Relaxed point defects in AgAu2 (Immm)

Each is one defect in a periodic cell, named by the atoms that it adds and removes. Nearby atoms may have rearranged, and its site needn't be the most stable one. Unless it was free, the lattice is the bulk crystal's, which may come from another functional.

Se in place of one Au atom (Ag16Au31Se), relaxed in r2SCAN:
48
Lattice="-5.7707 8.3197 0 -5.7707 -8.3197 0 5.7707 0 8.716" pbc="T T T"
Ag -8.66 0 0.003
Ag -5.771 0 0.007
Ag -2.882 0 0.003
Ag 0 0 0.012
Au -4.307 -6.203 1.423
Au -7.204 -2.082 1.439
Au -4.337 -2.082 1.439
Au -1.464 -2.117 1.423
Au -7.204 2.082 1.439
Au -4.337 2.082 1.439
Au -1.464 2.117 1.423
Au -4.307 6.203 1.423
Au -5.771 -4.165 2.908
Au -2.885 -4.16 2.912
Au -8.616 0 2.907
Au -5.771 0 2.919
Au -2.925 0 2.907
Au -5.771 4.165 2.908
Au -2.885 4.16 2.912
Se 0 0 2.976
Ag -4.313 -6.226 4.366
Ag -1.44 -6.233 4.362
Ag -4.33 -2.087 4.362
Ag -1.457 -2.094 4.366
Ag -4.33 2.087 4.362
Ag -1.457 2.094 4.366
Ag -4.313 6.226 4.366
Ag -1.44 6.233 4.362
Au -2.885 -4.16 5.808
Au 0 -4.16 5.799
Au -5.771 0 5.804
Au -2.889 0 5.81
Au 2.889 0 5.81
Au -2.885 4.16 5.808
Au 0 4.16 5.799
Au 0 0 5.863
Au -1.438 -6.244 7.266
Au -4.333 -2.075 7.266
Au -1.445 -2.085 7.269
Au 1.445 -2.085 7.269
Au -4.333 2.075 7.266
Au -1.445 2.085 7.269
Au 1.445 2.085 7.269
Au -1.438 6.244 7.266
Ag -2.885 -4.16 8.7
Ag 0 -4.158 8.706
Ag -2.885 4.16 8.7
Ag 0 4.158 8.706
